Relaxed structures: amorphous Fe63Si20P17

A learned potential made each cell by melting and quenching, and DFT then relaxed it at 0 K.

A cell of the glass, with its volume free (Fe62P16Si20), relaxed in r2SCAN:
98
Lattice="10.4649 0 0 0 10.4649 0 0 0 10.4649" pbc="T T T"
Fe 3.091 10.033 0.043
Fe 6.939 0.555 0.061
Fe 4.537 1.706 0.083
Fe 1.69 7.38 0.204
Fe 1.905 4.386 0.771
Si 2.366 1.969 0.92
Fe 8.213 6.549 0.988
Fe 3.9 5.954 1.055
Fe 7.061 8.748 1.051
Si 8.851 10.272 1.088
Si 7.613 4.344 1.233
Si 0.112 5.826 1.208
Fe 8.677 2.169 1.261
Fe 10.016 8.243 1.333
Si 6.338 2.201 1.524
Si 5.242 10.279 1.502
Si 0.187 3.128 1.605
Si 5.932 6.707 1.599
Fe 3.981 8.318 1.781
Fe 0.424 0.668 2.01
Si 1.695 9.17 1.994
Fe 5.244 4.176 2.149
Fe 3.207 0.438 2.395
Fe 1.883 6.934 2.731
Fe 7.096 0.453 2.763
P 3.048 4.892 2.763
P 8.289 7.96 2.928
Fe 7.488 3.143 3.296
Fe 0.985 4.458 3.343
Fe 9.831 6.393 3.256
Fe 4.978 1.934 3.434
Fe 7.265 5.795 3.357
Fe 6.103 8.44 3.401
P 9.163 0.42 3.473
Si 2.173 2.191 3.451
Fe 4.743 6.18 3.703
Fe 10.141 2.415 3.752
Fe 10.282 8.867 3.818
P 9.113 4.472 3.927
Si 3.742 8.992 3.965
Fe 1.529 0.052 4.265
P 5.783 4.113 4.382
P 5.737 0.002 4.487
Fe 3.555 3.667 4.595
Fe 7.874 9.353 4.909
Fe 2.496 5.815 5.001
P 0.642 7.074 4.958
Fe 7.617 1.495 5.078
P 6.691 7.106 5.146
Fe 3.654 0.902 5.245
Fe 8.87 6.83 5.529
Fe 9.927 0.56 5.553
Fe 0.049 4.829 5.647
Fe 1.359 2.552 5.654
Fe 7.656 4.235 5.677
Fe 4.616 7.393 5.665
Fe 2.291 8.507 5.703
Fe 5.516 2.632 6.185
Si 9.449 2.778 6.193
Fe 4.724 5.027 6.455
Fe 10.413 8.914 6.485
Si 1.768 0.157 6.665
Fe 6.043 0.326 6.673
P 3.413 2.788 6.83
Si 4.284 9.31 6.96
Si 2.992 6.674 7.115
Fe 6.721 8.574 7.145
Fe 2.07 4.478 7.243
Fe 6.826 6.209 7.246
Si 8.336 10.326 7.174
Fe 0.668 6.698 7.31
Fe 7.68 2.169 7.566
Fe 8.992 4.907 7.701
Si 8.814 7.44 7.725
Fe 10.314 1.036 7.81
P 6.572 4.125 7.787
Fe 3.755 0.895 7.993
P 0.288 3.294 8.138
Fe 4.946 7.217 8.268
Fe 2.514 8.736 8.403
P 5.82 1.242 8.692
P 0.343 8.302 8.944
P 1.832 0.789 8.95
Fe 2.774 3.053 9.179
Fe 3.347 5.599 9.204
Si 1.034 5.251 9.275
Fe 8.751 9.238 9.33
Fe 5.353 9.505 9.313
Si 7.034 7.547 9.442
Si 8.877 1.362 9.543
Fe 9.694 6.572 9.622
Fe 6.94 2.926 9.755
Fe 6.225 5.316 9.816
Fe 0.528 2.158 10.047
P 3.828 7.757 10.072
Fe 9.462 4.2 10.171
Fe 0.561 10.014 10.321
P 4.513 3.992 10.408

A cell of the glass, with its volume free (Fe64P18Si20), relaxed in r2SCAN:
102
Lattice="10.5956 0 0 0 10.5956 0 0 0 10.5956" pbc="T T T"
Si 3.242 8.778 0.209
P 7.839 9.446 0.219
Fe 8.221 2.575 0.335
Fe 7.044 4.693 0.32
Fe 8.015 7.211 0.283
Si 5.827 6.584 0.473
Fe 10.082 0.344 0.558
Fe 5.248 3.015 0.827
P 10.144 6.846 1.043
Fe 6.529 0.492 1.076
Si 2.672 2.914 1.091
Si 1.876 0.535 1.221
Si 3.521 5.509 1.171
Fe 0.886 8.971 1.428
Fe 1.073 5.207 1.673
Fe 0.26 2.3 1.878
Fe 4.246 7.667 1.93
P 8.407 1.146 2.058
Fe 9.125 8.602 2.134
P 5.112 9.835 2.103
Fe 3.982 1.343 2.232
P 6.955 3.787 2.286
Si 6.964 7.592 2.352
Fe 8.57 5.624 2.458
Fe 5.568 5.538 2.567
P 1.978 7.24 2.619
Fe 2.973 9.518 2.831
Si 4.481 3.495 3.06
Fe 9.909 0.129 3.286
Fe 6.256 1.768 3.28
P 10.542 4.152 3.288
Fe 7.286 9.962 3.252
Fe 8.66 2.925 3.376
Fe 2.088 3.301 3.39
Fe 3.229 5.518 3.523
Fe 1.662 0.752 3.588
Fe 0.744 8.773 3.829
Fe 5.483 8.449 3.97
Fe 0.912 6.009 4.246
Si 9.543 7.306 4.189
Si 4.183 0.527 4.346
Fe 7.305 6.649 4.407
Fe 6.447 4.142 4.524
Fe 3.078 7.869 4.642
Fe 10.538 2.187 4.73
Si 8.176 1.119 4.827
Si 5.055 6.202 4.929
Fe 9.211 4.971 5.006
Fe 8.683 9.327 5.162
P 2.484 2.092 5.274
Fe 4.026 3.965 5.38
Fe 6.143 0.071 5.505
P 5.941 2.297 5.584
Fe 2.399 10.103 5.65
P 0.204 10.321 5.567
Fe 1.425 3.995 5.785
Si 2.72 5.944 5.893
P 4.466 9.318 5.876
Fe 0.838 8.043 6.128
Fe 8.073 3.177 6.188
Si 7.068 5.418 6.413
Fe 6.227 7.879 6.389
P 0.245 5.89 6.511
Fe 8.635 7.21 6.501
Fe 4.118 1.566 6.666
Fe 9.468 0.946 6.789
P 10.185 3.05 6.84
P 7.615 10.101 7.14
Fe 1.505 1.609 7.339
Fe 5.589 3.81 7.319
Fe 4.559 6.038 7.323
Fe 9.701 9.1 7.539
Fe 6.832 1.63 7.558
Si 3.12 3.8 7.601
Fe 9.136 5.02 7.631
Fe 3.38 8.657 7.761
Fe 0.909 4.269 8.207
Fe 5.379 10.32 8.23
P 3.139 0.348 8.349
Si 2.328 6.169 8.387
P 1.135 8.238 8.43
P 5.41 7.911 8.536
Fe 6.769 5.993 8.718
Fe 7.436 8.617 8.701
Si 10.487 0.425 8.785
Si 7.537 3.691 8.779
P 8.887 7.004 8.761
Fe 9.686 2.631 9.02
Fe 4.176 2.345 9.065
Fe 8.225 0.487 9.296
Si 5.023 4.58 9.507
Fe 1.697 9.974 9.724
Si 6.222 1.651 9.803
Fe 1.611 1.868 9.774
Fe 4.009 6.845 9.789
Fe 9.963 8.7 9.928
Fe 2.75 4.415 9.988
Fe 9.247 5.138 10.099
Si 0.527 3.79 10.529
Fe 1.553 7.015 10.486
Fe 5.558 8.976 10.521
Fe 4.072 0.483 10.555

A cell of the glass, with its volume free (Fe62P16Si20), relaxed in r2SCAN:
98
Lattice="10.4924 0 0 0 10.4924 0 0 0 10.4924" pbc="T T T"
P 8.356 9.02 0.005
Fe 5.656 3.733 0.177
Fe 9.299 4.643 0.161
Fe 0.836 6.233 0.296
Fe 3.214 7.162 0.255
Si 7.804 2.749 0.433
Si 1.835 0.484 0.522
Fe 3.725 9.618 0.492
Si 10.309 2.299 0.583
Fe 4.487 1.555 0.883
Fe 6.469 10.192 0.946
Fe 7.363 7.387 1.303
Fe 9.742 7.682 1.254
Fe 5.106 5.949 1.362
P 5.183 8.238 1.379
Si 1.523 8.362 1.363
Fe 10.34 10.199 1.423
P 2.74 2.836 1.642
Fe 0.939 4.172 1.643
Fe 7.447 4.677 1.761
Si 8.329 0.925 1.979
Si 2.712 5.862 2.1
P 9.713 5.61 2.166
Fe 6.388 2.113 2.509
Si 4.902 3.82 2.451
Fe 1.064 1.782 2.58
Fe 3.47 8.043 2.748
Fe 2.415 10.252 2.701
Fe 9.109 3.194 2.822
Si 8.606 8.887 2.787
Si 4.882 10.4 2.783
P 6.727 6.125 3.269
Fe 6.053 8.213 3.384
Fe 3.652 1.766 3.536
Fe 2.724 4.064 3.573
Fe 0.472 8.647 3.561
Fe 7.074 10.347 3.679
Fe 9.612 0.411 3.801
Fe 4.601 5.655 3.836
Fe 0.448 4.604 4.017
Fe 6.691 3.935 4.341
Fe 8.642 5.411 4.281
Fe 1.941 6.666 4.29
Si 7.95 1.959 4.513
P 0.094 2.297 4.528
P 2.47 8.846 4.61
P 10.25 6.884 4.797
Fe 5.668 1.353 4.91
Fe 1.61 0.403 4.99
Si 4.539 3.424 5.1
Fe 8.422 8.401 5.065
Fe 4.221 7.561 5.188
P 2.918 5.189 5.544
Fe 6.614 6.759 5.451
Si 5.902 9.25 5.475
Fe 1.964 2.944 5.572
Si 10.232 9.651 5.619
P 3.554 1.142 5.829
Fe 9.355 3.702 5.904
Fe 7.816 0.106 6.012
Si 7.408 4.813 6.425
Fe 0.704 5.454 6.368
Fe 10.083 1.338 6.567
Fe 4.94 5.291 6.566
Fe 7.201 2.448 6.748
Fe 9.098 6.587 6.717
Fe 3.324 9.426 6.686
Fe 2.711 6.969 7.099
Fe 5.292 0.345 7.232
P 7.543 8.115 7.231
Fe 4.351 2.611 7.371
Fe 5.255 7.862 7.387
Si 1.222 10.103 7.449
Si 0.613 3.191 7.505
Fe 2.637 4.423 7.654
Fe 9.447 9.317 7.762
Si 0.42 7.446 7.944
P 8.362 0.919 8.04
Fe 6.949 6.171 8.137
Si 6.044 3.996 8.341
Si 9.149 4.987 8.284
Fe 7.076 9.71 8.709
Fe 9.22 2.792 8.849
Si 3.574 8.501 8.845
Fe 2.99 0.342 8.941
P 2.643 2.565 8.964
Fe 4.544 5.891 8.97
Fe 0.659 1.188 9.091
P 2.201 6.029 9.08
Fe 6.59 1.873 9.186
Fe 8.919 7.128 9.363
P 5.197 0.171 9.529
Fe 0.929 3.977 9.644
Fe 5.78 7.93 9.787
Fe 0.345 9.083 9.79
Fe 8.795 0.641 10.223
P 6.853 5.786 10.257
Fe 3.297 4.234 10.391

A cell of the glass, with its volume free (Fe64P18Si20), relaxed in r2SCAN:
102
Lattice="10.5984 0 0 0 10.5984 0 0 0 10.5984" pbc="T T T"
Si 7.386 2.167 0.201
Fe 2.729 7.7 0.196
Fe 9.337 0.824 0.449
Fe 5.275 1.197 0.436
Fe 1.948 3.391 0.426
Fe 1.026 9.86 0.425
Si 7.84 5.2 0.48
Fe 3.821 5.229 0.775
Si 6.985 10.066 0.86
P 4.048 2.941 1.026
P 1.487 5.688 0.992
Fe 4.971 8.394 1
Fe 7.595 7.689 1.07
P 0.724 1.686 1.154
Fe 6.122 3.807 1.254
Fe 2.882 1.018 1.539
Fe 8.687 3.395 1.738
Fe 9.772 5.939 1.692
Si 5.682 6.277 1.732
Fe 9.126 9.748 2.049
Fe 0.758 7.888 2.058
Si 2.919 9.209 2.071
Fe 0.471 3.89 2.196
Fe 7.313 1.227 2.379
Fe 3.322 6.871 2.5
Fe 5.054 10.426 2.5
Fe 0.884 10.426 2.739
P 9.01 7.723 2.831
Fe 9.862 1.624 2.901
Si 2.748 4.433 2.88
Fe 7.547 5.832 3.01
Fe 4.651 2.229 3.115
Fe 6.932 8.924 3.18
Si 6.858 3.445 3.389
Fe 4.978 4.796 3.436
Fe 1.792 2.22 3.494
Si 9.335 4.368 3.758
Si 3.064 0.272 3.957
P 1.32 6.693 3.952
Si 5.677 6.853 4.169
Fe 2.138 8.719 4.2
Si 8.687 10.573 4.233
Fe 9.808 6.471 4.422
Fe 4.587 8.894 4.415
Si 6.308 0.867 4.46
Fe 1.108 4.544 4.594
Fe 8.387 2.415 4.669
Fe 3.355 6.236 4.841
P 0.045 2.485 4.947
Fe 3.426 3.579 4.957
Fe 0.636 0.164 5.057
Si 7.899 7.606 5.063
Fe 5.872 2.973 5.45
Fe 7.405 5.088 5.36
Si 0.192 8.269 5.494
Fe 6.947 9.581 5.587
P 3.869 1.662 5.814
Si 5.029 5.059 6.03
Fe 9.858 4.35 6.194
P 2.771 7.952 6.159
Fe 3.048 10.178 6.297
Fe 5.958 7.201 6.448
Fe 9.396 9.787 6.381
Fe 1.774 2.134 6.602
P 7.683 2.981 6.71
Si 2.225 4.462 6.744
Fe 0.998 6.389 6.661
P 5.1 9.296 6.839
Fe 5.6 0.896 6.893
Fe 8.967 6.634 6.868
Fe 9.808 1.917 7.05
P 0.862 0.114 7.334
Fe 3.508 6.258 7.397
P 7.585 10.578 7.483
Fe 4.286 3.37 7.555
Fe 7.783 8.456 7.922
P 7.003 6.083 8.027
Fe 10.465 8.341 8.11
Fe 3.43 0.82 8.283
Fe 0.499 3.724 8.282
Fe 8.48 4.374 8.281
P 10.335 5.815 8.424
Fe 7.621 1.803 8.543
P 2.045 7.44 8.549
Fe 9.559 0.027 8.763
Fe 4.316 8.302 8.764
P 5.422 1.946 8.874
Si 2.56 2.975 8.873
Fe 1.942 9.579 8.874
P 4.365 5.172 9.072
Fe 5.859 10.264 9.211
Fe 6.304 3.921 9.32
Fe 1.004 1.333 9.373
Fe 2.089 5.346 9.361
Si 9.523 2.538 9.485
Fe 8.643 6.841 9.581
P 6.54 8.26 9.808
Fe 5.99 6.199 10.088
Fe 0.423 7.185 10.244
Fe 10.187 4.642 10.382
Si 9.422 8.931 10.431
Si 3.63 10.066 10.42
